Relaxed surfaces of Cu2GaAlTe4 (I-4)

Miller indices refer to the conventional cell with roughly a = 6.1 Å, c = 12.1 Å. A slab's termination, or an adsorbate's site, needn't be the most stable one. Unless it was free, the lattice is the bulk crystal's, which may come from another functional.

A (100) slab with H added as an adsorbate (3 Al, 6 Cu, 3 Ga, 1 H and 12 Te atoms, net moment 1 μB), relaxed in r2SCAN+rVV10 with the first 14 atoms held:
25
Lattice="6.0092 0 0 0 11.9557 0 0 0 23.3995" pbc="T T F"
Te 4.653 4.644 5.578
Te 1.315 1.445 5.73
Al 5.906 3.158 7.137
Cu 3.346 5.296 7.534
Ga 2.684 0.656 7.632
Cu 5.981 8.959 8.262
Te 1.508 4.371 8.917
Te 4.36 7.29 8.854
Te 4.624 1.588 8.98
Te 1.606 10.57 8.959
Cu 3.005 2.943 10.45
Ga 0 5.88 10.45
Al 3.005 8.902 10.45
Cu 0 11.937 10.45
Te 1.404 1.534 11.819
Te 4.544 10.448 11.93
Te 4.426 4.427 11.99
Te 1.458 7.505 12.067
Cu 0.83 9.877 12.869
Cu 2.456 5.437 13.198
Ga 2.823 11.909 13.324
Al 5.872 2.81 13.579
H 1.749 10.744 13.915
Te 4.225 1.342 15.012
Te 1.475 4.183 15.064

A (100) slab with H added as an adsorbate (3 Al, 6 Cu, 3 Ga, 1 H and 12 Te atoms, net moment 1 μB), relaxed in r2SCAN+rVV10 with the first 14 atoms held:
25
Lattice="6.0092 0 0 0 11.9557 0 0 0 23.3995" pbc="T T F"
Te 4.653 4.644 5.578
Te 1.315 1.445 5.73
Al 5.906 3.158 7.137
Cu 3.346 5.296 7.534
Ga 2.684 0.656 7.632
Cu 5.981 8.959 8.262
Te 1.508 4.371 8.917
Te 4.36 7.29 8.854
Te 4.624 1.588 8.98
Te 1.606 10.57 8.959
Cu 3.005 2.943 10.45
Ga 0 5.88 10.45
Al 3.005 8.902 10.45
Cu 0 11.937 10.45
Te 1.424 1.53 11.878
Te 4.46 4.456 11.945
Te 1.398 7.459 12.015
Te 4.63 10.331 12.019
Ga 3.509 0.528 12.997
Cu 5.055 7.864 13.042
Cu 3.21 6.157 13.422
Al 0.196 3.227 13.572
H 4.108 7.291 14.186
Te 4.565 1.718 14.974
Te 1.854 4.619 14.957

A (100) slab with H added as an adsorbate (3 Al, 6 Cu, 3 Ga, 1 H and 12 Te atoms, net moment 0.7 μB), relaxed in r2SCAN+rVV10 with the first 14 atoms held:
25
Lattice="6.0092 0 0 0 11.9557 0 0 0 23.3995" pbc="T T F"
Te 4.653 4.644 5.578
Te 1.315 1.445 5.73
Al 5.906 3.158 7.137
Cu 3.346 5.296 7.534
Ga 2.684 0.656 7.632
Cu 5.981 8.959 8.262
Te 1.508 4.371 8.917
Te 4.36 7.29 8.854
Te 4.624 1.588 8.98
Te 1.606 10.57 8.959
Cu 3.005 2.943 10.45
Ga 0 5.88 10.45
Al 3.005 8.902 10.45
Cu 0 11.937 10.45
Te 1.434 1.508 11.835
Te 4.545 10.442 11.888
Te 4.395 4.434 11.986
Te 1.391 7.575 12.051
Cu 0.903 10.115 12.797
Cu 2.408 5.499 13.079
Al 5.77 2.696 13.484
Ga 2.648 11.61 13.466
Te 4.257 1.166 14.942
Te 1.253 4.312 14.979
H 2.417 3.078 15.134

A (100) slab (3 Al, 6 Cu, 3 Ga and 12 Te atoms), relaxed in r2SCAN+rVV10 with the first 14 atoms held:
24
Lattice="6.0092 0 0 0 11.9557 0 0 0 23.3995" pbc="T T F"
Te 4.653 4.644 5.578
Te 1.315 1.445 5.73
Al 5.906 3.158 7.137
Cu 3.346 5.296 7.534
Ga 2.684 0.656 7.632
Cu 5.981 8.959 8.262
Te 1.508 4.371 8.917
Te 4.36 7.29 8.854
Te 4.624 1.588 8.98
Te 1.606 10.57 8.959
Cu 3.005 2.943 10.45
Ga 0 5.88 10.45
Al 3.005 8.902 10.45
Cu 0 11.937 10.45
Te 1.409 1.496 11.812
Te 4.44 10.542 11.949
Te 4.462 4.445 11.977
Te 1.453 7.437 12.09
Cu 0.561 9.667 12.938
Cu 2.488 5.39 13.182
Ga 2.175 11.388 13.392
Al 5.887 2.794 13.468
Te 3.847 1.723 14.894
Te 1.872 3.816 15.008

A (100) slab with CO added as an adsorbate (3 Al, 1 C, 6 Cu, 3 Ga, 1 O and 12 Te atoms), relaxed in r2SCAN+rVV10 with the first 14 atoms held:
26
Lattice="6.0092 0 0 0 11.9557 0 0 0 23.3995" pbc="T T F"
Te 4.653 4.644 5.578
Te 1.315 1.445 5.73
Al 5.906 3.158 7.137
Cu 3.346 5.296 7.534
Ga 2.684 0.656 7.632
Cu 5.981 8.959 8.262
Te 1.508 4.371 8.917
Te 4.36 7.29 8.854
Te 4.624 1.588 8.98
Te 1.606 10.57 8.959
Cu 3.005 2.943 10.45
Ga 0 5.88 10.45
Al 3.005 8.902 10.45
Cu 0 11.937 10.45
Te 1.42 1.55 11.909
Te 4.484 4.397 11.982
Te 1.491 7.437 12.041
Te 4.572 10.407 11.95
Ga 3.393 0.511 13.157
Cu 2.599 5.453 13.217
Cu 5.5 8.439 13.248
Al 0.106 3.138 13.729
C 4.786 7.748 14.781
Te 4.675 1.412 15.09
Te 1.38 4.689 15.218
O 4.288 7.415 15.741

A (100) slab (3 Al, 6 Cu, 3 Ga and 12 Te atoms), relaxed in r2SCAN+rVV10 with the first 14 atoms held:
24
Lattice="6.0092 0 0 0 11.9557 0 0 0 23.3995" pbc="T T F"
Te 4.653 4.644 5.578
Te 1.315 1.445 5.73
Al 5.906 3.158 7.137
Cu 3.346 5.296 7.534
Ga 2.684 0.656 7.632
Cu 5.981 8.959 8.262
Te 1.508 4.371 8.917
Te 4.36 7.29 8.854
Te 4.624 1.588 8.98
Te 1.606 10.57 8.959
Cu 3.005 2.943 10.45
Ga 0 5.88 10.45
Al 3.005 8.902 10.45
Cu 0 11.937 10.45
Te 1.384 1.586 11.918
Te 4.407 10.567 11.943
Te 4.502 4.371 11.982
Te 1.64 7.292 12.047
Cu 0.019 8.954 12.663
Ga 3.317 0.647 13.273
Cu 2.654 5.299 13.347
Al 0.1 3.151 13.76
Te 4.694 1.435 15.169
Te 1.373 4.619 15.316

A (100) slab (3 Al, 6 Cu, 3 Ga and 12 Te atoms), relaxed in HSE06+D4 with the first 14 atoms held:
24
Lattice="6.0092 0 0 0 11.9557 0 0 0 23.3995" pbc="T T F"
Te 4.653 4.644 5.578
Te 1.315 1.445 5.73
Al 5.906 3.158 7.137
Cu 3.346 5.296 7.534
Ga 2.684 0.656 7.632
Cu 5.981 8.959 8.262
Te 1.508 4.371 8.917
Te 4.36 7.29 8.854
Te 4.624 1.588 8.98
Te 1.606 10.57 8.959
Cu 3.005 2.943 10.45
Ga 0 5.88 10.45
Al 3.005 8.902 10.45
Cu 0 11.937 10.45
Te 1.36 1.607 11.914
Te 4.379 10.56 11.936
Te 4.524 4.38 11.966
Te 1.63 7.307 12.01
Cu 0.021 8.973 12.708
Ga 3.329 0.694 13.189
Cu 2.689 5.328 13.355
Al 0.105 3.176 13.738
Te 4.689 1.453 15.104
Te 1.369 4.618 15.301

A (100) slab with CO added as an adsorbate (3 Al, 1 C, 6 Cu, 3 Ga, 1 O and 12 Te atoms), relaxed in HSE06+D4 with the first 14 atoms held:
26
Lattice="6.0092 0 0 0 11.9557 0 0 0 23.3995" pbc="T T F"
Te 4.653 4.644 5.578
Te 1.315 1.445 5.73
Al 5.906 3.158 7.137
Cu 3.346 5.296 7.534
Ga 2.684 0.656 7.632
Cu 5.981 8.959 8.262
Te 1.508 4.371 8.917
Te 4.36 7.29 8.854
Te 4.624 1.588 8.98
Te 1.606 10.57 8.959
Cu 3.005 2.943 10.45
Ga 0 5.88 10.45
Al 3.005 8.902 10.45
Cu 0 11.937 10.45
Te 1.407 1.557 11.91
Te 4.547 10.4 11.946
Te 4.522 4.389 11.965
Te 1.496 7.432 11.998
Ga 3.395 0.53 13.106
Cu 2.612 5.432 13.192
Cu 5.548 8.46 13.26
Al 0.115 3.138 13.707
C 4.844 7.746 14.838
Te 4.666 1.424 15.044
Te 1.376 4.671 15.197
O 4.352 7.396 15.783

A (100) slab with O added as an adsorbate (3 Al, 6 Cu, 3 Ga, 1 O and 12 Te atoms), relaxed in r2SCAN+rVV10 with the first 14 atoms held:
25
Lattice="6.0092 0 0 0 11.9557 0 0 0 23.3995" pbc="T T F"
Te 4.653 4.644 5.578
Te 1.315 1.445 5.73
Al 5.906 3.158 7.137
Cu 3.346 5.296 7.534
Ga 2.684 0.656 7.632
Cu 5.981 8.959 8.262
Te 1.508 4.371 8.917
Te 4.36 7.29 8.854
Te 4.624 1.588 8.98
Te 1.606 10.57 8.959
Cu 3.005 2.943 10.45
Ga 0 5.88 10.45
Al 3.005 8.902 10.45
Cu 0 11.937 10.45
Te 1.442 1.486 11.816
Te 4.561 10.437 11.925
Te 4.464 4.425 11.969
Te 1.43 7.47 12.052
Cu 0.677 9.705 13.067
Cu 2.493 5.436 13.154
Al 5.975 2.834 13.533
Ga 2.824 11.869 13.461
O 1.724 10.684 14.172
Te 4.152 1.612 14.995
Te 1.733 4.042 15.03

A (100) slab with O added as an adsorbate (3 Al, 6 Cu, 3 Ga, 1 O and 12 Te atoms), relaxed in r2SCAN+rVV10 with the first 14 atoms held:
25
Lattice="6.0092 0 0 0 11.9557 0 0 0 23.3995" pbc="T T F"
Te 4.653 4.644 5.578
Te 1.315 1.445 5.73
Al 5.906 3.158 7.137
Cu 3.346 5.296 7.534
Ga 2.684 0.656 7.632
Cu 5.981 8.959 8.262
Te 1.508 4.371 8.917
Te 4.36 7.29 8.854
Te 4.624 1.588 8.98
Te 1.606 10.57 8.959
Cu 3.005 2.943 10.45
Ga 0 5.88 10.45
Al 3.005 8.902 10.45
Cu 0 11.937 10.45
Te 1.367 1.579 11.856
Te 4.455 4.409 12.041
Te 1.529 7.404 12.003
Te 4.164 10.718 11.951
Cu 5.903 9.136 12.275
Cu 2.696 5.604 13.318
Al 0.053 3.021 13.73
Ga 2.743 1.622 13.986
O 1.526 2.828 14.786
Te 4.792 1.368 15.306
Te 1.448 4.867 15.259

A (100) slab with O added as an adsorbate (3 Al, 6 Cu, 3 Ga, 1 O and 12 Te atoms), relaxed in r2SCAN+rVV10 with the first 14 atoms held:
25
Lattice="6.0092 0 0 0 11.9557 0 0 0 23.3995" pbc="T T F"
Te 4.653 4.644 5.578
Te 1.315 1.445 5.73
Al 5.906 3.158 7.137
Cu 3.346 5.296 7.534
Ga 2.684 0.656 7.632
Cu 5.981 8.959 8.262
Te 1.508 4.371 8.917
Te 4.36 7.29 8.854
Te 4.624 1.588 8.98
Te 1.606 10.57 8.959
Cu 3.005 2.943 10.45
Ga 0 5.88 10.45
Al 3.005 8.902 10.45
Cu 0 11.937 10.45
O 3.813 9.439 11.905
Te 1.369 1.677 12.016
Te 4.465 4.433 11.983
Te 1.518 7.336 11.994
Cu 5.354 8.334 12.115
Te 5.077 10.999 12.509
Ga 3.435 0.938 13.32
Cu 2.64 5.442 13.321
Al 0.09 3.36 13.844
Te 4.551 1.882 15.331
Te 1.375 4.885 15.334

A (100) slab with S added as an adsorbate (3 Al, 6 Cu, 3 Ga, 1 S and 12 Te atoms), relaxed in r2SCAN+rVV10 with the first 14 atoms held:
25
Lattice="6.0092 0 0 0 11.9557 0 0 0 23.3995" pbc="T T F"
Te 4.653 4.644 5.578
Te 1.315 1.445 5.73
Al 5.906 3.158 7.137
Cu 3.346 5.296 7.534
Ga 2.684 0.656 7.632
Cu 5.981 8.959 8.262
Te 1.508 4.371 8.917
Te 4.36 7.29 8.854
Te 4.624 1.588 8.98
Te 1.606 10.57 8.959
Cu 3.005 2.943 10.45
Ga 0 5.88 10.45
Al 3.005 8.902 10.45
Cu 0 11.937 10.45
Te 1.468 1.463 11.801
Te 4.513 4.411 11.971
Te 4.507 10.454 11.967
Te 1.445 7.437 12.079
Cu 2.546 5.413 13.16
Cu 0.526 9.539 13.2
Al 0.038 2.845 13.489
Ga 2.738 11.825 13.475
S 1.367 10.764 14.786
Te 4.087 1.763 14.965
Te 1.976 3.877 15.024

A (100) slab with S added as an adsorbate (3 Al, 6 Cu, 3 Ga, 1 S and 12 Te atoms), relaxed in r2SCAN+rVV10 with the first 14 atoms held:
25
Lattice="6.0092 0 0 0 11.9557 0 0 0 23.3995" pbc="T T F"
Te 4.653 4.644 5.578
Te 1.315 1.445 5.73
Al 5.906 3.158 7.137
Cu 3.346 5.296 7.534
Ga 2.684 0.656 7.632
Cu 5.981 8.959 8.262
Te 1.508 4.371 8.917
Te 4.36 7.29 8.854
Te 4.624 1.588 8.98
Te 1.606 10.57 8.959
Cu 3.005 2.943 10.45
Ga 0 5.88 10.45
Al 3.005 8.902 10.45
Cu 0 11.937 10.45
Te 1.407 1.569 11.925
Te 4.352 4.461 11.923
Te 1.52 7.46 12.01
Te 4.616 10.324 12.028
Ga 3.413 0.462 13.13
Cu 5.39 8.195 13.261
Al 5.97 3.195 13.561
Cu 3.158 6.065 13.587
S 4.991 6.759 14.829
Te 0.987 5.185 14.973
Te 4.511 1.649 15.071

A (100) slab with S added as an adsorbate (3 Al, 6 Cu, 3 Ga, 1 S and 12 Te atoms), relaxed in HSE06+D4 with the first 14 atoms held:
25
Lattice="6.0092 0 0 0 11.9557 0 0 0 23.3995" pbc="T T F"
Te 4.653 4.644 5.578
Te 1.315 1.445 5.73
Al 5.906 3.158 7.137
Cu 3.346 5.296 7.534
Ga 2.684 0.656 7.632
Cu 5.981 8.959 8.262
Te 1.508 4.371 8.917
Te 4.36 7.29 8.854
Te 4.624 1.588 8.98
Te 1.606 10.57 8.959
Cu 3.005 2.943 10.45
Ga 0 5.88 10.45
Al 3.005 8.902 10.45
Cu 0 11.937 10.45
Te 1.467 1.456 11.794
Te 4.561 4.406 11.975
Te 1.449 7.436 12.039
Te 4.478 10.452 11.954
Cu 2.585 5.436 13.142
Cu 0.483 9.517 13.219
Al 0.051 2.828 13.448
Ga 2.688 11.771 13.422
S 1.368 10.763 14.799
Te 4.052 1.776 14.9
Te 2.042 3.781 14.985

A (001) slab with AlCuTe6 beyond the crystal's formula (2 Al, 3 Cu, 1 Ga and 10 Te atoms), relaxed in r2SCAN+rVV10:
16
Lattice="6.0158 0 0 0 6.0158 0 0 0 29.2021" pbc="T T F"
Te 5.838 0.004 8.62
Te 1.415 1.683 10.121
Te 4.243 4.341 10.121
Al 2.829 0.005 11.594
Cu 5.836 3.013 11.617
Te 4.321 1.57 13.107
Te 1.337 4.454 13.106
Ga 5.837 0.004 14.6
Cu 2.827 3.011 14.599
Te 1.388 1.52 16.094
Te 4.271 4.502 16.091
Cu 2.831 0.002 17.581
Al 5.836 3.011 17.605
Te 4.157 1.597 19.079
Te 1.5 4.425 19.076
Te 5.839 0.004 20.579

A (001) slab with AlCuTe4 beyond the crystal's formula (2 Al, 3 Cu, 1 Ga and 8 Te atoms), relaxed in r2SCAN+rVV10:
14
Lattice="6.0158 0 0 0 6.0158 0 0 0 23.2114" pbc="T T F"
Te 0.996 1.048 7.111
Te 5.019 4.968 7.111
Al 3.008 0 8.589
Cu 0 3.008 8.563
Te 4.463 1.627 10.108
Te 1.553 4.389 10.108
Ga 0 0 11.606
Cu 3.008 3.008 11.606
Te 1.627 1.553 13.104
Te 4.389 4.463 13.104
Cu 3.008 0 14.649
Al 0 3.008 14.622
Te 4.968 0.996 16.1
Te 1.048 5.019 16.1

A (001) slab with CuGaTe6 beyond the crystal's formula (1 Al, 3 Cu, 2 Ga and 10 Te atoms), relaxed in r2SCAN+rVV10:
16
Lattice="6.0158 0 0 0 6.0158 0 0 0 29.1848" pbc="T T F"
Te 1.227 2.166 9.248
Te 4.635 1.425 10.02
Te 1.779 4.934 9.967
Cu 2.959 2.961 11.312
Ga 0.044 5.945 11.712
Te 1.677 1.486 13.123
Te 4.458 4.379 13.067
Al 0.067 2.956 14.59
Cu 3.119 5.963 14.591
Te 4.666 1.326 16.112
Te 1.541 4.561 16.061
Ga 3.088 2.915 17.469
Cu 0.07 5.845 17.872
Te 1.601 1.498 19.171
Te 4.114 4.652 19.207
Te 0.865 4.109 19.934

A (001) slab with AlCu3Te4 beyond the crystal's formula (2 Al, 5 Cu, 1 Ga and 8 Te atoms), relaxed in r2SCAN+rVV10:
16
Lattice="6.0158 0 0 0 6.0158 0 0 0 26.2067" pbc="T T F"
Te 1.585 1.64 8.532
Te 4.431 4.376 8.532
Cu 0 0 9.594
Al 3.008 0 9.95
Cu 0 3.008 10.046
Te 4.498 1.567 11.595
Te 1.518 4.449 11.595
Ga 0 0 13.103
Cu 3.008 3.008 13.103
Te 1.567 1.518 14.611
Te 4.449 4.498 14.611
Cu 3.008 0 16.161
Al 0 3.008 16.257
Cu 0 0 16.613
Te 4.376 1.585 17.675
Te 1.64 4.431 17.675

A (001) slab with Cu3GaTe4 beyond the crystal's formula (1 Al, 5 Cu, 2 Ga and 8 Te atoms), relaxed in r2SCAN+rVV10:
16
Lattice="6.0158 0 0 0 6.0158 0 0 0 26.2067" pbc="T T F"
Te 4.376 1.431 8.522
Te 1.64 4.584 8.522
Cu 0 3.008 9.592
Ga 0 0 9.94
Cu 3.008 3.008 10.036
Te 1.566 1.496 11.603
Te 4.45 4.519 11.603
Cu 3.008 0 13.103
Al 0 3.008 13.103
Te 4.504 1.442 14.604
Te 1.511 4.574 14.604
Cu 0 0 16.171
Ga 3.008 3.008 16.266
Cu 0 3.008 16.615
Te 1.576 1.368 17.685
Te 4.439 4.648 17.685

A (101) slab (3 Al, 6 Cu, 3 Ga and 12 Te atoms), relaxed in r2SCAN+rVV10 with the first 10 atoms held:
24
Lattice="6.0158 0 0 -3.0079 6.6879 0 0 0 29.7654" pbc="T T F"
Te 1.506 5.968 11.889
Cu 3.008 3.982 12.503
Te 1.567 1.969 13.171
Cu 0 6.65 13.846
Te -1.506 4.672 14.464
Ga 0 2.63 15.19
Te 4.449 0.615 15.861
Al 3.008 5.297 16.533
Te 1.506 3.263 17.262
Cu 3.008 1.277 17.876
Te 1.079 4.562 7.449
Cu 2.943 5.866 8.251
Cu 2.648 3.203 8.829
Te 1.597 0.754 9.116
Ga 0.104 5.333 9.736
Te 4.487 3.364 10.511
Al 0.005 1.301 11.153
Te -1.443 5.937 18.545
Cu 0.097 4 19.291
Te 4.605 1.963 19.758
Ga 3.01 6.531 20.599
Al 2.549 2.399 21.233
Te 1.369 4.663 21.42
Te 1.471 0.574 22.603

A (215) slab (6 Al, 12 Cu, 6 Ga and 24 Te atoms), relaxed in r2SCAN+rVV10 with the first 18 atoms held:
48
Lattice="11.2319 0 0 -3.1768 10.7732 0 0 0 24.7145" pbc="T T F"
Cu 7.227 8.033 10.439
Te 0.778 3.65 10.703
Cu 9.621 4.564 10.885
Te 3.236 0.171 11.088
Al 0.783 1.094 11.332
Te 2.426 7.391 11.52
Ga 0 8.398 11.778
Te 4.747 3.938 12.016
Cu 2.394 4.928 12.225
Te 7.177 0.545 12.489
Cu 4.788 1.459 12.672
Te 6.458 7.84 12.874
Al 4.005 8.763 13.118
Te 8.825 4.286 13.307
Ga 6.399 5.293 13.565
Te -0.086 0.833 13.802
Cu 8.793 1.824 14.012
Te -0.833 8.214 14.276
Te -0.626 9.834 6.783
Te 1.855 6.387 7.336
Te 4.198 2.812 7.936
Al -0.132 7.803 8.178
Te 3.278 10.159 8.288
Cu 4.067 0.244 8.599
Ga 2.161 4.178 8.612
Te 5.712 6.787 8.792
Cu -1.568 10.733 8.935
Cu 3.327 7.723 9.107
Te 8.133 3.311 9.189
Al 5.732 4.318 9.552
Te 7.248 10.514 9.732
Ga 7.883 0.799 9.894
Te -1.612 7.047 10.196
Te 1.547 4.594 14.593
Cu 7.919 9.143 14.575
Al -0.829 5.634 15.028
Te 3.879 1.236 15.115
Cu 1.107 9.563 15.133
Cu 3.44 5.876 15.528
Te 3.257 8.394 15.637
Al 6.072 2.377 15.703
Ga 1.143 2.179 16.033
Te 5.708 4.972 16.109
Ga 5.35 9.811 16.362
Te 8.342 1.62 16.63
Cu 7.713 6.353 16.869
Te 7.537 8.839 17.106
Te -1.388 5.296 17.476

A (111) slab (6 Al, 12 Cu, 6 Ga and 24 Te atoms), relaxed in r2SCAN+rVV10 with the first 19 atoms held:
48
Lattice="8.5076 0 0 -4.2538 12.6815 0 0 0 25.823" pbc="T T F"
Cu 2.127 2.1 10.678
Al 6.381 2.1 10.678
Te 2.081 9.858 11.137
Te -2.081 9.829 11.218
Cu 0 11.255 11.68
Ga 4.254 11.255 11.68
Te 4.297 6.34 12.139
Te -0.043 6.309 12.226
Cu -2.127 7.728 12.682
Al 2.127 7.728 12.682
Te 2.081 2.804 13.141
Te 6.427 2.775 13.222
Cu 0 4.2 13.684
Ga 4.254 4.2 13.684
Te 0.043 11.967 14.143
Te 4.211 11.937 14.229
Al 2.127 0.673 14.686
Cu 6.381 0.673 14.686
Te -2.173 8.431 15.145
Te 2.219 11.028 6.973
Te -2.144 11.021 7.12
Te -0.005 7.622 8.123
Ga 0.117 11.851 8.094
Cu 4.229 11.932 8.122
Te 4.111 7.552 8.182
Al -2.235 8.895 8.72
Cu 2.086 9.067 8.656
Te 2.139 4.076 9.045
Te 6.336 4.156 9.079
Ga 0.062 5.501 9.668
Cu 4.174 5.483 9.69
Te 0.055 0.712 10.152
Te 4.205 0.671 10.226
Te 2.271 8.475 15.195
Ga 0.029 9.798 15.674
Al -1.889 6.028 15.965
Cu 2.176 6.144 16.04
Cu 4.276 9.987 15.951
Te 0.197 4.663 16.284
Te 4.331 4.813 16.299
Cu 4.459 2.361 16.976
Te 2.23 1.292 17.21
Te 6.683 1.306 17.199
Al 2.43 11.508 17.846
Cu -2.016 11.578 17.936
Te 0.155 10.27 18.233
Te 4.482 10.18 18.494
Ga 0.197 2.808 18.633

A (123) slab (5 Al, 10 Cu, 5 Ga and 20 Te atoms), relaxed in r2SCAN+rVV10 with the first 15 atoms held:
40
Lattice="7.3332 0 0 -2.4675 13.2234 0 0 0 25.1005" pbc="T T F"
Cu 2.398 1.816 10.474
Te 3.593 4.061 10.801
Cu 3.597 12.987 11.031
Te -0.029 1.991 11.283
Ga -0.069 10.934 11.589
Te 3.643 0.026 11.824
Al 3.597 8.882 12.146
Te 4.784 11.212 12.447
Cu -0.069 6.829 12.703
Te 1.126 9.074 13.03
Cu 3.597 4.776 13.261
Te 4.837 7.004 13.512
Ga -0.069 2.724 13.818
Te 1.176 5.039 14.053
Al 3.597 0.671 14.375
Te 6.234 3.455 7.415
Te 2.368 1.646 7.739
Ga 4.902 1.398 7.971
Te 3.721 12.428 8.386
Ga 2.436 5.662 8.656
Te -0.11 10.527 8.99
Cu 2.398 10.465 9.198
Al -1.138 13.003 9.211
Cu -1.311 8.285 9.545
Te 3.522 8.266 9.607
Al 6.062 4.027 9.952
Te 0.05 6.277 10.199
Te 4.779 3.022 14.658
Cu 4.686 11.694 14.983
Te 1.106 0.852 15.274
Cu 1.077 9.946 15.465
Te 2.324 12.15 15.849
Ga 4.796 7.885 16.044
Cu 2.603 2.561 16.367
Te -1.299 10.132 16.418
Al 1.108 5.796 16.624
Cu 4.395 4.208 16.861
Te 2.287 8.144 16.877
Te 5.971 6.054 17.544
Te 2.302 4.14 18.254

A (112) slab (3 Al, 6 Cu, 3 Ga and 12 Te atoms), relaxed in r2SCAN+rVV10 with the first 8 atoms held:
24
Lattice="7.3332 0 0 0 8.5076 0 0 0 22.0937" pbc="T T F"
Te 2.48 4.211 10.598
Te 6.138 6.427 10.595
Te 2.427 0.043 10.672
Te 6.088 2.081 10.665
Cu 0 0 11.499
Cu 3.667 2.127 11.499
Ga 0 4.254 11.499
Al 3.667 6.381 11.499
Te 1.179 2.012 7.035
Te 4.843 8.329 7.108
Te 4.808 4.161 7.209
Te 1.129 6.168 7.208
Al 6.052 2.008 7.988
Cu 2.386 4.096 8.013
Cu 6.056 6.226 8.02
Ga 2.343 8.335 7.985
Al 0.97 1.433 13.465
Cu 4.594 3.654 13.587
Te 3.547 5.9 14.036
Te 3.436 1.536 14.113
Te 7.092 3.706 14.079
Cu 1.068 5.859 14.071
Te 6.962 7.889 14.13
Ga 4.571 7.98 15.727

A (112) slab (3 Al, 6 Cu, 3 Ga and 12 Te atoms), relaxed in r2SCAN+rVV10 with the first 8 atoms held:
24
Lattice="7.3332 0 0 0 8.5076 0 0 0 22.0937" pbc="T T F"
Te 2.48 4.211 10.598
Te 6.138 6.427 10.595
Te 2.427 0.043 10.672
Te 6.088 2.081 10.665
Cu 0 0 11.499
Cu 3.667 2.127 11.499
Ga 0 4.254 11.499
Al 3.667 6.381 11.499
Te 1.209 2.089 7.051
Te 1.162 6.241 7.149
Te 4.879 8.391 7.112
Te 4.835 4.228 7.187
Al 6.071 2.075 7.989
Cu 2.412 4.184 8.009
Cu 6.096 6.285 8.014
Ga 2.366 8.4 7.97
Al 1.055 1.464 13.474
Cu 4.671 3.733 13.76
Te 3.524 1.578 14.112
Te 7.182 3.742 14.097
Cu 1.137 5.906 14.11
Te 3.613 5.976 14.062
Te 7.018 7.924 14.109
Ga 4.655 8.048 15.773

A (125) slab (6 Al, 12 Cu, 6 Ga and 24 Te atoms), relaxed in r2SCAN+rVV10 with the first 18 atoms held:
48
Lattice="11.2319 0 0 3.1768 10.7732 0 0 0 24.7723" pbc="T T F"
Te 7.117 4.551 10.496
Cu 11.969 8.95 10.703
Te 9.582 8.041 10.893
Cu 11.187 1.646 11.15
Te 8.83 0.655 11.35
Al 2.349 5.115 11.596
Te 11.162 4.11 11.859
Ga 4.743 8.585 12.043
Te 2.284 7.655 12.283
Cu 3.96 1.281 12.489
Te 1.572 0.373 12.679
Cu 6.354 4.751 12.936
Te 3.997 3.759 13.136
Al 8.747 8.22 13.383
Te 6.329 7.215 13.646
Ga 7.965 0.916 13.829
Te 8.683 10.76 14.069
Cu 10.358 4.386 14.276
Te 7.86 1.555 7.206
Te 10.058 5.414 7.614
Cu 9.793 2.943 7.775
Te 12.353 8.77 8.076
Cu 12.298 6.271 8.244
Te 0.526 1.473 8.551
Te 3.027 4.909 9.009
Al 3.257 9.684 8.98
Ga 2.871 2.307 9.238
Cu 5.275 5.833 9.481
Te 5.454 8.332 9.461
Al 7.342 2.058 9.619
Cu 7.692 9.336 9.916
Te 4.878 1 10.107
Ga 9.607 5.47 10.146
Te 7.99 3.492 14.415
Cu 12.671 7.859 14.761
Te 10.258 6.908 15.044
Al 0.698 0.54 15.22
Te 12.653 10.347 15.489
Ga 2.972 4.082 15.617
Te 11.808 3.076 15.928
Cu 5.285 7.492 16.049
Cu 7.588 10.722 16.345
Te 2.929 6.56 16.38
Al 6.514 4.052 16.458
Ga 8.409 8.352 16.821
Te 5.261 9.919 16.928
Te 4.563 2.523 17.156
Te 6.798 6.233 17.741

A (103) slab (4 Al, 8 Cu, 4 Ga and 16 Te atoms), relaxed in r2SCAN+rVV10 with the first 12 atoms held:
32
Lattice="6.0158 0 0 -3.0079 10.8216 0 0 0 27.1249" pbc="T T F"
Cu 0 2.438 11.281
Te 4.575 4.515 11.691
Cu 0 6.594 12.111
Te -1.502 8.623 12.564
Al 0 10.751 12.941
Te 1.441 2.004 13.354
Ga 3.008 4.086 13.771
Te 1.502 6.219 14.155
Cu 3.008 8.243 14.601
Te 1.567 10.321 15.012
Cu 0 1.578 15.432
Te 4.514 3.607 15.885
Te 4.425 5.255 7.523
Ga 4.797 2.521 8.085
Te -1.416 9.653 8.234
Cu -0.496 7.325 8.495
Cu 3.034 0.89 8.956
Te 1.413 2.826 9.176
Al 2.933 4.955 9.591
Te 1.468 7.075 10.069
Ga 3.179 9.12 10.32
Te 4.59 0.363 10.891
Al 0.114 5.664 16.35
Te -1.552 7.742 16.655
Ga -0.038 9.845 17.082
Te 1.608 1.267 17.414
Cu 3.185 3.243 18.062
Cu 2.524 7.516 18.243
Te 1.541 5.225 18.455
Al 5.528 1.049 18.932
Te 1.407 9.544 19.264
Te 4.771 3.146 20.032

A (213) slab (5 Al, 10 Cu, 5 Ga and 20 Te atoms), relaxed in r2SCAN+rVV10 with the first 15 atoms held:
40
Lattice="7.3332 0 0 2.4675 13.2234 0 0 0 25.1726" pbc="T T F"
Te 2.427 0.258 10.568
Al 6.134 11.171 10.797
Te 6.088 2.227 11.095
Cu 0 0 11.355
Te 2.48 4.3 11.589
Cu 3.667 2.053 11.912
Te 6.138 6.439 12.167
Ga 7.333 4.105 12.469
Te 2.427 8.468 12.798
Al 3.667 6.158 13.027
Te 6.088 10.437 13.325
Cu 7.333 8.21 13.584
Te 2.48 12.51 13.818
Cu 3.667 10.263 14.141
Te 3.671 1.426 14.396
Te 4.887 1.453 6.984
Te 1.179 3.425 7.59
Te 4.876 5.455 8.219
Ga 2.697 1.544 8.347
Cu 8.177 12.803 8.266
Al 6.076 3.23 8.644
Te 8.568 7.296 8.661
Cu 2.482 5.125 9.125
Te 5.009 9.37 9.272
Cu 6.211 7.08 9.657
Te 8.666 11.31 10.091
Ga 2.578 8.869 10.167
Ga 7.34 12.341 14.689
Te 7.401 3.428 15.033
Cu 4.92 3.381 15.244
Al 1.221 1.038 15.413
Te 3.785 5.559 15.583
Cu 1.313 5.491 15.721
Te 7.258 7.52 16.097
Te 3.846 9.524 16.625
Al 8.631 9.587 16.687
Cu 4.838 11.737 17.292
Te 7.388 11.781 17.27
Ga 4.903 7.069 17.812
Te 1.059 0.496 17.881
